Relaxed surfaces of ZnMgIrSnSbO8 (P212121)

Miller indices refer to the conventional cell with roughly a = 8.6 Å, b = 8.6 Å, c = 8.6 Å. A slab's termination, or an adsorbate's site, needn't be the most stable one. Unless it was free, the lattice is the bulk crystal's, which may come from another functional.

A (011) slab (8 Ir, 8 Mg, 64 O, 8 Sb, 8 Sn and 8 Zn atoms), relaxed in r2SCAN:
104
Lattice="8.6944 0 0 0 12.1175 0 0 0 26.3955" pbc="T T F"
Sb 5.476 11.631 6.897
O 3.313 11.863 7.396
O 2.478 2.538 7.645
O 4.856 9.825 7.736
O 7.101 10.948 7.816
O 7.955 1.802 7.952
O 5.203 1.174 8.218
Sb 3.362 4.45 8.453
O 1.022 7.825 8.62
Mg 6.549 9.174 8.582
Zn 8.504 11.959 8.64
Sn 3.153 10.292 8.67
Ir 3.346 1.192 8.752
O 5.786 7.359 8.841
O 1.148 10.399 8.848
Mg 6.414 2.535 8.928
Sn 0.725 2.695 8.866
O 5.516 4.343 8.929
O 1.216 4.614 8.876
Zn 0.241 6.237 8.934
O 1.449 0.948 9.477
O 3.366 2.946 9.914
Ir 5.544 5.978 10.014
O 3.571 11.794 10.028
O 3.57 5.704 10.083
O 7.559 5.904 10.157
Ir 0.997 8.936 10.181
O 3.026 8.918 10.157
O 7.634 9.146 10.27
O 7.868 3.006 10.38
O 7.61 12.028 10.513
Mg 2.024 12.043 11.304
Zn 4.397 3.085 11.527
O 5.607 1.556 11.643
Sn 7.891 4.645 11.634
Mg 2.377 6.091 11.62
O 5.334 7.307 11.588
O 5.693 4.704 11.69
O 1.127 7.62 11.747
Zn 4.261 8.993 11.654
O 0.846 10.332 11.739
Sb 7.444 10.457 11.698
Ir 7.672 1.484 11.751
O 5.493 10.521 11.857
O 1.002 1.461 12.019
O 1.182 4.501 11.969
Sn 5.225 0.171 13.048
O 7.882 3.089 13.077
O 3.236 11.91 13.081
O 7.407 12.068 13.063
Sb 1.276 2.92 13.232
O 3.233 3.094 13.18
O 7.58 5.969 13.215
Sb 5.623 6.142 13.164
O 3.535 5.974 13.319
Sn 0.878 8.892 13.347
O 3.06 9.113 13.332
O 7.584 9.271 13.315
O 5.529 4.562 14.427
O 5.349 7.602 14.377
O 1.146 10.659 14.539
O 5.474 1.443 14.649
Ir 3.325 7.578 14.644
Zn 8.609 0.069 14.741
O 1.346 4.359 14.705
Sb 3.097 10.723 14.698
O 5.193 10.849 14.657
O 0.987 1.756 14.808
Mg 6.725 2.972 14.776
Sn 3.544 4.418 14.761
O 1.26 7.507 14.753
Zn 0.05 5.978 14.868
Mg 6.371 9.137 15.091
O 3.263 9.152 15.883
O 3.52 6.057 16.016
O 3.287 12.034 16.125
Ir 5.344 0.127 16.214
O 7.373 0.144 16.238
O 3.211 3.159 16.239
O 7.917 3.358 16.312
Ir 1.196 3.085 16.381
O 7.918 9.386 16.368
O 7.713 6.117 16.482
O 5.796 8.115 16.918
Zn 4.588 2.826 17.462
O 5.563 4.449 17.52
O 1.169 4.72 17.467
Sn 5.072 6.368 17.53
Mg 2.067 6.528 17.467
O 5.495 10.781 17.547
O 1.438 1.704 17.554
Ir 7.693 7.871 17.643
Sn 7.5 10.889 17.725
O 5.37 1.238 17.775
Zn 4.156 9.222 17.756
Mg 2.201 12.006 17.814
Sb 7.71 4.613 17.942
O 0.855 7.889 18.177
O 3.608 7.261 18.444
O 2.754 10.232 18.58
O 0.509 11.355 18.659
O 6.825 6.525 18.751
O 7.661 9.317 19
Sb 1.129 9.549 19.499

A (111) slab (12 Ir, 12 Mg, 96 O, 12 Sb, 12 Sn and 12 Zn atoms), relaxed in r2SCAN with the first 59 atoms held:
156
Lattice="12.1175 0 0 6.0515 10.5972 0 0 0 28.7557" pbc="T T F"
Mg 6.146 7.148 11.404
Mg 9.012 1.757 11.536
Mg 3.117 2.017 11.517
Mg 12.04 7.22 11.654
Ir 5.993 0.139 12.131
Sb 15.23 5.589 12.133
Sn 9.248 5.205 12.181
Zn 5.977 3.671 12.667
Zn 15.064 9.066 12.731
Zn 9.181 8.871 12.809
Zn 12.211 3.666 12.877
O 6.056 1.85 13.29
O 4.369 4.577 13.303
O 7.545 4.713 13.339
O 15.022 7.153 13.308
O 13.897 4.684 13.421
O 6.281 7.233 13.382
O 10.789 9.782 13.438
O 16.616 9.956 13.445
O 9.022 1.759 13.473
O 2.937 1.986 13.469
O 10.659 4.644 13.464
O 9.047 6.967 13.536
O 13.379 9.93 13.497
O 12.209 1.839 13.563
O 7.613 9.863 13.553
O 12.173 7.238 13.691
Sn 5.91 8.947 14.416
Sb 1.632 0.989 14.5
Ir 10.592 1.09 14.574
Sn 7.431 1.268 14.602
Sb 7.474 6.198 14.628
Ir 3.113 3.681 14.651
Ir 10.631 6.303 14.697
Sb 12.045 9.034 14.793
Sn 13.792 6.391 14.855
O 12.176 0.23 15.599
O 12.202 5.501 15.706
O 9.015 5.614 15.75
O 7.351 7.997 15.726
O 10.631 8.099 15.735
O 13.66 8.241 15.692
O 9.051 0.47 15.8
O 1.755 2.641 15.807
O 6.201 0.081 15.853
O 2.825 0.179 15.902
O 10.593 2.685 15.9
O 15.167 5.361 15.855
O 6.169 5.576 15.92
O 4.705 8.236 15.861
O 7.564 2.694 16.048
O 4.401 2.851 15.984
Mg 12.212 3.684 16.375
Mg 9.012 8.89 16.507
Mg 15.235 9.15 16.488
Mg 5.989 3.756 16.625
Sb 9.179 2.125 17.104
Ir 5.993 7.272 17.102
Sn 3.196 1.741 17.152
Sb 9.496 9.232 7.278
Sn 15.153 7.166 7.364
O 9.724 6.485 7.784
Zn 11.842 7.247 8.154
O 2.842 0.183 8.3
Zn 9.07 1.752 8.328
Zn 2.9 2.102 8.266
O 12.075 5.405 8.35
O 7.979 8.323 8.348
O 6.193 0.038 8.446
O 4.554 2.906 8.419
O 13.54 8.075 8.425
O 16.637 8.165 8.368
O 7.426 2.668 8.468
Zn 6.189 7.339 8.509
O 10.569 2.874 8.598
O 13.359 2.896 8.563
Ir 10.057 4.823 8.59
O 6.175 5.423 8.567
O 15.084 5.43 8.578
O 15.052 10.512 8.57
O 12.116 0.204 8.695
O 10.559 8.564 8.784
Sn 5.884 1.759 9.432
Sb 7.741 4.429 9.406
Ir 4.565 4.632 9.589
Sn 13.468 4.728 9.584
Ir 9.275 7.229 9.628
Sb 13.524 9.672 9.585
Ir 16.62 9.789 9.605
Sb 12.015 1.97 9.724
Sn 7.636 9.941 9.818
O 6.093 8.803 10.432
O 10.584 0.98 10.65
O 6.129 3.727 10.557
O 1.527 1.146 10.704
O 7.854 6.157 10.737
O 15.064 9.062 10.721
O 7.346 0.879 10.769
O 3.023 3.942 10.787
O 4.674 1.097 10.891
O 12.219 3.565 10.87
O 4.526 6.183 10.934
O 8.848 8.757 10.909
O 12.281 9.038 10.986
O 8.791 3.61 11.051
O 13.592 6.117 11.089
O 10.401 6.476 11.079
Zn 12.136 0.187 17.709
Zn 9.057 5.61 17.728
Zn 6.192 0.129 17.833
Zn 15.148 5.407 17.804
O 10.407 0.995 18.205
O 6.199 8.92 18.221
O 1.546 1.261 18.286
O 8.994 3.674 18.264
O 12.386 3.777 18.349
O 4.736 6.285 18.336
O 7.823 1.198 18.373
O 4.702 1.259 18.417
O 3.047 3.484 18.441
O 7.337 6.397 18.355
O 9.05 8.883 18.438
O 14.937 9.135 18.402
O 13.63 6.407 18.499
O 10.586 6.53 18.475
O 12.148 8.908 18.473
O 6.168 3.779 18.653
Ir 10.569 8.227 19.505
Ir 9.16 0.131 19.586
Ir 4.588 2.854 19.627
Sn 11.99 5.382 19.576
Sb 13.726 8.069 19.585
Sb 13.541 2.747 19.685
Sb 6.043 5.628 19.717
Sn 7.47 8.528 19.83
Sn 7.784 2.949 19.855
O 12.08 7.341 20.492
O 13.705 9.9 20.534
O 16.553 10.011 20.546
O 3.116 2.176 20.63
O 13.582 4.522 20.601
O 4.626 4.631 20.645
O 9.098 7.517 20.569
O 10.663 9.694 20.573
O 9.018 1.71 20.732
O 6.131 2.131 20.722
O 7.558 4.749 20.717
O 12.194 2.091 20.763
O 10.609 4.763 20.767
O 6.226 7.191 20.76
O 14.904 7.382 20.874
Mg 6.034 0.265 21.006
Mg 15.099 5.548 21.08
O 7.438 9.936 21.102
Mg 9.134 5.744 21.208
Mg 11.99 0.351 21.316

A (110) slab (8 Ir, 8 Mg, 64 O, 8 Sb, 8 Sn and 8 Zn atoms), relaxed in r2SCAN with the first 40 atoms held:
104
Lattice="8.5734 0 0 0 12.2034 0 0 0 26.5341" pbc="T T F"
O 5.22 1.727 11.613
O 1.029 4.61 11.646
Mg 6.432 9.255 11.588
O 5.303 10.828 11.571
Zn 0.124 0.053 11.7
O 1.259 1.641 11.665
Mg 6.428 3.297 11.73
Zn 8.449 6.152 11.703
O 5.415 7.585 11.73
O 5.161 4.896 11.788
O 0.954 7.834 11.761
O 1.221 10.536 11.812
Ir 3.283 10.745 11.77
Sb 3.235 1.615 11.922
Sn 2.998 4.786 11.856
O 3.159 0.102 13.132
O 3.332 3.146 13.153
O 3.028 9.345 13.243
O 7.64 9.396 13.157
O 7.315 6.141 13.291
Sb 5.338 6.397 13.261
Sb 1.052 9.089 13.273
O 7.619 0.137 13.381
O 7.445 3.181 13.402
O 3.354 6.09 13.378
Sb 7.522 1.668 14.613
O 5.507 4.95 14.722
O 0.874 10.59 14.747
Sn 7.285 10.7 14.678
Zn 4.411 3.23 14.834
Ir 7.57 4.741 14.764
O 5.241 7.652 14.773
O 1.128 7.902 14.804
Zn 4.163 9.334 14.831
Mg 2.141 12.189 14.804
O 0.933 1.556 14.921
O 5.545 1.642 14.869
Mg 2.145 6.231 14.946
O 5.316 10.876 14.888
O 1.016 4.658 14.963
Sb 5.226 0.338 6.945
O 7.555 6.144 7.318
O 7.465 9.284 7.346
O 3.438 11.997 7.308
O 7.38 12.134 7.383
Sb 7.497 7.725 8.429
Mg 2.1 0.073 8.613
O 5.535 10.992 8.604
O 5.309 1.487 8.669
O 0.84 4.419 8.746
Sn 7.406 4.638 8.65
Ir 7.556 10.805 8.654
O 5.361 4.696 8.752
O 0.939 7.619 8.777
O 5.503 7.68 8.773
O 1.144 1.718 8.899
Mg 1.92 5.986 8.928
O 0.997 10.689 8.865
Zn 4.614 9.37 9.017
Zn 4.459 3.09 9.108
O 7.357 6.295 10.018
O 7.679 9.147 10.008
O 7.57 3.23 10.128
Sn 1.242 9.145 10.095
Ir 0.989 3.046 10.201
O 3.285 5.977 10.247
Ir 5.3 6.216 10.187
O 7.504 12.071 10.215
Sn 5.519 0.168 10.26
O 3.228 9.296 10.295
O 3.395 0.125 10.456
O 3.05 3.075 10.463
O 7.337 0.208 16.071
O 7.682 3.157 16.078
O 7.515 6.19 16.239
Ir 5.276 0.237 16.333
Sn 1.232 3.115 16.274
O 3.217 3.415 16.319
Ir 1.013 9.27 16.347
O 7.572 9.51 16.287
O 3.284 0.052 16.406
Sn 5.529 6.341 16.439
O 3.392 6.34 16.526
O 3.07 9.191 16.516
Zn 0.172 0.193 17.426
Zn 0.327 6.116 17.518
O 5.431 1.564 17.635
Mg 6.207 9.5 17.606
O 5.284 4.797 17.669
O 1.217 7.806 17.761
O 5.226 7.867 17.757
O 1.074 10.79 17.782
O 5.127 11.067 17.788
O 1.022 1.795 17.865
Mg 6.386 3.21 17.921
O 1.248 4.494 17.93
Ir 3.269 4.681 17.88
Sn 3.119 10.848 17.884
Sb 3.21 7.761 18.105
O 3.093 3.352 19.151
O 7.725 3.489 19.226
O 3.178 6.202 19.188
O 3.268 9.342 19.216
Sb 0.94 2.945 19.589

A (110) slab (8 Ir, 8 Mg, 64 O, 8 Sb, 8 Sn and 8 Zn atoms), relaxed in r2SCAN with the first 54 atoms held:
104
Lattice="8.5734 0 0 0 12.2034 0 0 0 26.5341" pbc="T T F"
Sb 5.226 0.338 5.695
O 7.555 6.144 6.068
O 7.465 9.284 6.096
O 3.438 11.997 6.058
O 7.38 12.134 6.133
Sb 7.497 7.725 7.179
Mg 2.1 0.073 7.363
O 5.309 1.487 7.419
Sn 7.406 4.638 7.4
Ir 7.556 10.805 7.404
O 5.535 10.992 7.354
O 0.84 4.419 7.496
O 5.361 4.696 7.502
O 0.939 7.619 7.527
O 5.503 7.68 7.523
O 1.144 1.718 7.649
O 0.997 10.689 7.615
Mg 1.92 5.986 7.678
Zn 4.614 9.37 7.767
Zn 4.459 3.09 7.858
O 7.357 6.295 8.768
Sn 1.242 9.145 8.845
O 7.679 9.147 8.758
O 7.57 3.23 8.878
Ir 5.3 6.216 8.937
Sn 5.519 0.168 9.01
Ir 0.989 3.046 8.951
O 3.285 5.977 8.997
O 3.228 9.296 9.045
O 7.504 12.071 8.965
O 3.395 0.125 9.206
O 3.05 3.075 9.213
Mg 6.432 9.255 10.338
O 5.303 10.828 10.321
O 1.259 1.641 10.415
O 5.22 1.727 10.363
O 1.029 4.61 10.396
Zn 0.124 0.053 10.45
Mg 6.428 3.297 10.48
O 5.161 4.896 10.538
Zn 8.449 6.152 10.453
O 5.415 7.585 10.48
O 0.954 7.834 10.511
Ir 3.283 10.745 10.52
Sn 2.998 4.786 10.606
O 1.221 10.536 10.562
Sb 3.235 1.615 10.672
O 3.159 0.102 11.882
O 3.332 3.146 11.903
O 7.64 9.396 11.907
O 7.315 6.141 12.041
Sb 5.338 6.397 12.011
Sb 1.052 9.089 12.023
O 3.028 9.345 11.993
O 3.347 6.114 12.097
O 7.605 0.149 12.163
O 7.435 3.183 12.158
Sb 7.47 1.698 13.402
Sn 7.305 10.713 13.411
Mg 2.147 0.028 13.544
Ir 7.533 4.746 13.528
O 5.473 4.944 13.456
O 5.257 7.641 13.52
O 0.902 10.609 13.501
O 5.493 1.587 13.578
Zn 4.42 3.207 13.637
O 1.141 7.911 13.564
Zn 4.107 9.248 13.555
Mg 2.167 6.221 13.68
O 0.876 1.533 13.796
O 0.962 4.705 13.818
O 5.384 10.639 13.994
O 7.285 0.226 14.856
O 7.628 3.177 14.858
O 7.485 6.187 14.996
O 7.623 9.505 14.999
Ir 5.225 0.25 15.132
Sn 1.191 3.131 15.088
O 3.176 3.458 15.074
Ir 1.032 9.289 15.098
O 3.25 0.058 15.167
Sn 5.509 6.359 15.204
O 3.379 6.35 15.277
O 3.09 9.218 15.293
Mg 6.006 9.627 15.991
Zn 0.162 0.213 16.166
Zn 0.332 6.15 16.237
O 5.305 1.7 16.292
O 5.257 4.828 16.439
O 1.225 7.82 16.504
O 5.207 7.927 16.463
O 1.053 10.809 16.533
Ir 3.251 4.702 16.648
O 0.996 1.814 16.676
Mg 6.344 3.248 16.702
O 1.217 4.512 16.745
Sn 3.077 10.878 16.687
O 5.068 11.184 16.674
Sb 3.21 7.791 16.866
O 3.114 3.362 17.896
O 3.189 6.225 17.941
O 7.674 3.453 18.017
O 3.218 9.352 17.994
Sb 0.908 2.996 18.377

A (110) slab with OH added as an adsorbate (1 H, 8 Ir, 8 Mg, 65 O, 8 Sb, 8 Sn and 8 Zn atoms), relaxed in r2SCAN with the first 54 atoms held:
106
Lattice="8.5734 0 0 0 12.2034 0 0 0 26.5341" pbc="T T F"
Sb 5.226 0.338 5.695
O 7.555 6.144 6.068
O 7.465 9.284 6.096
O 3.438 11.997 6.058
O 7.38 12.134 6.133
Sb 7.497 7.725 7.179
Mg 2.1 0.073 7.363
O 5.309 1.487 7.419
Sn 7.406 4.638 7.4
Ir 7.556 10.805 7.404
O 5.535 10.992 7.354
O 0.84 4.419 7.496
O 5.361 4.696 7.502
O 0.939 7.619 7.527
O 5.503 7.68 7.523
O 1.144 1.718 7.649
O 0.997 10.689 7.615
Mg 1.92 5.986 7.678
Zn 4.614 9.37 7.767
Zn 4.459 3.09 7.858
O 7.357 6.295 8.768
Sn 1.242 9.145 8.845
O 7.679 9.147 8.758
O 7.57 3.23 8.878
Ir 5.3 6.216 8.937
Sn 5.519 0.168 9.01
Ir 0.989 3.046 8.951
O 3.285 5.977 8.997
O 3.228 9.296 9.045
O 7.504 12.071 8.965
O 3.395 0.125 9.206
O 3.05 3.075 9.213
Mg 6.432 9.255 10.338
O 5.303 10.828 10.321
O 1.259 1.641 10.415
O 5.22 1.727 10.363
O 1.029 4.61 10.396
Zn 0.124 0.053 10.45
Mg 6.428 3.297 10.48
O 5.161 4.896 10.538
Zn 8.449 6.152 10.453
O 5.415 7.585 10.48
O 0.954 7.834 10.511
Ir 3.283 10.745 10.52
Sn 2.998 4.786 10.606
O 1.221 10.536 10.562
Sb 3.235 1.615 10.672
O 3.159 0.102 11.882
O 3.332 3.146 11.903
O 7.64 9.396 11.907
O 7.315 6.141 12.041
Sb 5.338 6.397 12.011
Sb 1.052 9.089 12.023
O 3.028 9.345 11.993
O 7.437 3.156 12.144
O 3.349 6.111 12.087
O 7.617 0.141 12.159
Sb 7.482 1.673 13.412
O 5.48 4.921 13.442
Sn 7.294 10.7 13.419
Ir 7.545 4.722 13.507
O 5.229 7.626 13.53
O 1.111 7.878 13.533
O 0.895 10.583 13.508
O 5.489 1.571 13.622
Zn 4.426 3.191 13.636
Zn 4.107 9.286 13.611
Mg 2.18 12.176 13.572
Mg 2.17 6.232 13.658
O 0.914 1.487 13.794
O 5.337 10.779 13.808
O 0.971 4.72 13.851
O 7.67 3.16 14.783
O 7.301 0.187 14.854
O 7.48 6.154 14.976
O 7.584 9.484 15.004
Ir 5.226 0.186 15.135
Sn 1.183 3.094 15.061
O 3.174 3.43 15.09
Ir 1.02 9.248 15.089
Sn 5.502 6.314 15.178
O 3.268 12.174 15.188
O 3.34 6.287 15.272
O 3.046 9.159 15.276
Zn 0.212 0.137 16.184
Zn 0.363 6.091 16.173
Mg 6.144 9.5 16.244
O 5.319 1.545 16.36
O 5.279 4.792 16.429
O 1.199 7.776 16.498
O 5.212 7.84 16.475
O 1.078 10.726 16.492
O 5.095 11.045 16.591
O 0.827 1.845 16.665
Ir 3.318 4.662 16.668
O 1.198 4.425 16.815
Sb 3.196 7.806 16.819
Sn 3.075 11.021 16.961
Mg 5.683 3.124 17.383
O 3.663 3.261 17.831
O 3.152 6.198 17.884
H 3.206 1.035 18.026
O 3.248 9.296 18.007
O 7.392 3.261 18.211
O 2.756 0.22 18.3
Sb 0.662 3.004 18.322

A (110) slab with OH added as an adsorbate (1 H, 8 Ir, 8 Mg, 65 O, 8 Sb, 8 Sn and 8 Zn atoms), relaxed in r2SCAN with the first 54 atoms held:
106
Lattice="8.5734 0 0 0 12.2034 0 0 0 26.5341" pbc="T T F"
Sb 5.226 0.338 5.695
O 7.555 6.144 6.068
O 7.465 9.284 6.096
O 3.438 11.997 6.058
O 7.38 12.134 6.133
Sb 7.497 7.725 7.179
Mg 2.1 0.073 7.363
O 5.309 1.487 7.419
Sn 7.406 4.638 7.4
Ir 7.556 10.805 7.404
O 5.535 10.992 7.354
O 0.84 4.419 7.496
O 5.361 4.696 7.502
O 0.939 7.619 7.527
O 5.503 7.68 7.523
O 1.144 1.718 7.649
O 0.997 10.689 7.615
Mg 1.92 5.986 7.678
Zn 4.614 9.37 7.767
Zn 4.459 3.09 7.858
O 7.357 6.295 8.768
Sn 1.242 9.145 8.845
O 7.679 9.147 8.758
O 7.57 3.23 8.878
Ir 5.3 6.216 8.937
Sn 5.519 0.168 9.01
Ir 0.989 3.046 8.951
O 3.285 5.977 8.997
O 3.228 9.296 9.045
O 7.504 12.071 8.965
O 3.395 0.125 9.206
O 3.05 3.075 9.213
Mg 6.432 9.255 10.338
O 5.303 10.828 10.321
O 1.259 1.641 10.415
O 5.22 1.727 10.363
O 1.029 4.61 10.396
Zn 0.124 0.053 10.45
Mg 6.428 3.297 10.48
O 5.161 4.896 10.538
Zn 8.449 6.152 10.453
O 5.415 7.585 10.48
O 0.954 7.834 10.511
Ir 3.283 10.745 10.52
Sn 2.998 4.786 10.606
O 1.221 10.536 10.562
Sb 3.235 1.615 10.672
O 3.159 0.102 11.882
O 3.332 3.146 11.903
O 7.64 9.396 11.907
O 7.315 6.141 12.041
Sb 5.338 6.397 12.011
Sb 1.052 9.089 12.023
O 3.028 9.345 11.993
O 7.644 0.156 12.15
O 3.349 6.103 12.099
O 7.437 3.201 12.159
Sb 7.497 1.694 13.384
Sn 7.283 10.705 13.432
Mg 2.082 0.027 13.525
Ir 7.547 4.752 13.546
O 5.491 4.963 13.458
O 5.266 7.665 13.501
O 1.09 7.858 13.52
O 0.877 10.584 13.489
O 5.508 1.648 13.557
Zn 4.422 3.255 13.605
Zn 4.186 9.331 13.557
O 0.905 1.604 13.705
Mg 2.186 6.233 13.684
O 5.312 10.89 13.671
O 0.969 4.727 13.935
O 7.286 0.238 14.815
O 7.633 3.172 14.869
Ir 5.224 0.268 15.029
O 7.517 6.177 15.017
O 7.549 9.488 15.016
O 3.251 0.135 15.078
Sn 1.197 3.057 15.108
O 3.189 3.489 15.081
Ir 0.999 9.248 15.06
Sn 5.561 6.459 15.211
O 3.055 9.196 15.209
O 3.424 6.366 15.273
Zn 0.428 6.084 16.18
O 5.322 1.62 16.288
O 5.3 4.863 16.398
O 1.102 10.828 16.358
O 5.02 11.115 16.446
O 1.256 7.782 16.476
O 5.267 8.01 16.489
Sn 3.062 10.888 16.546
Zn 8.407 0.076 16.598
Mg 6.327 3.229 16.65
Mg 6.421 9.734 16.616
O 0.91 1.727 16.692
Ir 3.321 4.691 16.654
O 1.267 4.425 16.809
Sb 3.254 7.832 16.822
O 7.328 11.166 17.72
O 3.347 3.359 17.862
O 3.237 6.244 17.89
O 3.236 9.402 17.928
O 7.596 3.363 18.044
H 6.595 11.667 18.094
Sb 0.835 2.956 18.339

A (110) slab (8 Ir, 8 Mg, 64 O, 8 Sb, 8 Sn and 8 Zn atoms), relaxed in r2SCAN with the first 54 atoms held:
104
Lattice="8.5734 0 0 0 12.2034 0 0 0 26.5341" pbc="T T F"
Sb 5.226 0.338 5.695
O 7.555 6.144 6.068
O 7.465 9.284 6.096
O 3.438 11.997 6.058
O 7.38 12.134 6.133
Sb 7.497 7.725 7.179
Mg 2.1 0.073 7.363
O 5.309 1.487 7.419
Sn 7.406 4.638 7.4
Ir 7.556 10.805 7.404
O 5.535 10.992 7.354
O 0.84 4.419 7.496
O 5.361 4.696 7.502
O 0.939 7.619 7.527
O 5.503 7.68 7.523
O 1.144 1.718 7.649
O 0.997 10.689 7.615
Mg 1.92 5.986 7.678
Zn 4.614 9.37 7.767
Zn 4.459 3.09 7.858
O 7.357 6.295 8.768
Sn 1.242 9.145 8.845
O 7.679 9.147 8.758
O 7.57 3.23 8.878
Ir 5.3 6.216 8.937
Sn 5.519 0.168 9.01
Ir 0.989 3.046 8.951
O 3.285 5.977 8.997
O 3.228 9.296 9.045
O 7.504 12.071 8.965
O 3.395 0.125 9.206
O 3.05 3.075 9.213
Mg 6.432 9.255 10.338
O 5.303 10.828 10.321
O 1.259 1.641 10.415
O 5.22 1.727 10.363
O 1.029 4.61 10.396
Zn 0.124 0.053 10.45
Mg 6.428 3.297 10.48
O 5.161 4.896 10.538
Zn 8.449 6.152 10.453
O 5.415 7.585 10.48
O 0.954 7.834 10.511
Ir 3.283 10.745 10.52
Sn 2.998 4.786 10.606
O 1.221 10.536 10.562
Sb 3.235 1.615 10.672
O 3.159 0.102 11.882
O 3.332 3.146 11.903
O 7.64 9.396 11.907
O 7.315 6.141 12.041
Sb 5.338 6.397 12.011
Sb 1.052 9.089 12.023
O 3.028 9.345 11.993
O 7.445 3.173 12.148
O 3.347 6.116 12.094
O 7.609 0.148 12.169
Sb 7.466 1.697 13.416
Sn 7.307 10.713 13.411
Mg 2.161 0.004 13.548
Ir 7.546 4.734 13.52
O 5.478 4.934 13.457
O 5.236 7.628 13.532
O 0.905 10.597 13.508
O 5.487 1.575 13.592
O 1.14 7.911 13.565
Zn 4.099 9.244 13.556
Zn 4.428 3.194 13.666
Mg 2.17 6.231 13.667
O 0.891 1.48 13.838
O 0.97 4.728 13.869
O 5.385 10.626 14.002
O 7.675 3.169 14.8
O 7.269 0.205 14.856
O 7.48 6.179 14.979
O 7.618 9.494 14.994
Ir 5.211 0.229 15.147
Sn 1.186 3.104 15.089
O 3.167 3.431 15.102
Ir 1.026 9.279 15.103
O 3.243 0.041 15.185
Sn 5.505 6.335 15.196
O 3.331 6.34 15.29
O 3.087 9.207 15.299
Mg 5.988 9.611 15.964
Zn 0.141 0.209 16.159
Zn 0.352 6.125 16.179
O 5.286 1.664 16.308
O 5.257 4.838 16.456
O 1.216 7.798 16.51
O 5.197 7.905 16.453
O 1.041 10.809 16.539
O 0.885 1.841 16.732
Ir 3.291 4.691 16.672
Sn 3.065 10.855 16.699
O 5.058 11.159 16.69
O 1.164 4.452 16.83
Sb 3.203 7.772 16.864
Mg 5.618 3.157 17.414
O 3.606 3.31 17.874
O 3.19 6.211 17.958
O 3.198 9.327 18.004
O 7.364 3.277 18.202
Sb 0.638 3.071 18.343

A (110) slab (8 Ir, 8 Mg, 64 O, 8 Sb, 8 Sn and 8 Zn atoms), relaxed in HSE06+D4 with the first 54 atoms held:
104
Lattice="8.5734 0 0 0 12.2034 0 0 0 26.5341" pbc="T T F"
Sb 5.226 0.338 5.695
O 7.555 6.144 6.068
O 7.465 9.284 6.096
O 3.438 11.997 6.058
O 7.38 12.134 6.133
Sb 7.497 7.725 7.179
Mg 2.1 0.073 7.363
O 5.309 1.487 7.419
Sn 7.406 4.638 7.4
Ir 7.556 10.805 7.404
O 5.535 10.992 7.354
O 0.84 4.419 7.496
O 5.361 4.696 7.502
O 0.939 7.619 7.527
O 5.503 7.68 7.523
O 1.144 1.718 7.649
O 0.997 10.689 7.615
Mg 1.92 5.986 7.678
Zn 4.614 9.37 7.767
Zn 4.459 3.09 7.858
O 7.357 6.295 8.768
Sn 1.242 9.145 8.845
O 7.679 9.147 8.758
O 7.57 3.23 8.878
Ir 5.3 6.216 8.937
Sn 5.519 0.168 9.01
Ir 0.989 3.046 8.951
O 3.285 5.977 8.997
O 3.228 9.296 9.045
O 7.504 12.071 8.965
O 3.395 0.125 9.206
O 3.05 3.075 9.213
Mg 6.432 9.255 10.338
O 5.303 10.828 10.321
O 1.259 1.641 10.415
O 5.22 1.727 10.363
O 1.029 4.61 10.396
Zn 0.124 0.053 10.45
Mg 6.428 3.297 10.48
O 5.161 4.896 10.538
Zn 8.449 6.152 10.453
O 5.415 7.585 10.48
O 0.954 7.834 10.511
Ir 3.283 10.745 10.52
Sn 2.998 4.786 10.606
O 1.221 10.536 10.562
Sb 3.235 1.615 10.672
O 3.159 0.102 11.882
O 3.332 3.146 11.903
O 7.64 9.396 11.907
O 7.315 6.141 12.041
Sb 5.338 6.397 12.011
Sb 1.052 9.089 12.023
O 3.028 9.345 11.993
O 7.448 3.163 12.127
O 3.362 6.113 12.079
O 7.614 0.146 12.162
Sb 7.465 1.696 13.385
O 5.481 4.943 13.434
Sn 7.314 10.72 13.39
Mg 2.147 0.004 13.513
O 5.509 1.578 13.544
Ir 7.538 4.728 13.486
O 5.244 7.621 13.507
O 1.129 7.904 13.537
Zn 4.13 9.252 13.519
O 0.907 10.592 13.473
Zn 4.455 3.184 13.648
Mg 2.161 6.228 13.622
O 0.884 1.484 13.783
O 0.959 4.73 13.8
O 5.409 10.622 13.965
O 7.271 0.214 14.813
O 7.689 3.157 14.752
O 7.466 6.164 14.937
Sn 1.189 3.112 14.995
O 3.153 3.474 15.032
O 7.633 9.516 14.971
O 3.249 0.022 15.114
Ir 5.214 0.23 15.083
Ir 1.029 9.28 15.059
O 3.325 6.342 15.235
Sn 5.508 6.34 15.152
O 3.079 9.191 15.23
Mg 5.995 9.622 15.916
Zn 0.155 0.218 16.101
Zn 0.339 6.136 16.123
O 5.261 1.694 16.217
O 5.254 4.854 16.397
O 1.228 7.794 16.445
O 5.182 7.915 16.375
O 1.079 10.828 16.464
O 0.902 1.863 16.641
Ir 3.3 4.693 16.597
Sn 3.088 10.839 16.596
O 5.053 11.159 16.63
O 1.189 4.462 16.735
Sb 3.199 7.77 16.781
Mg 5.662 3.164 17.296
O 3.64 3.31 17.751
O 3.21 6.217 17.868
O 3.198 9.323 17.904
O 7.393 3.3 18.098
Sb 0.658 3.094 18.227
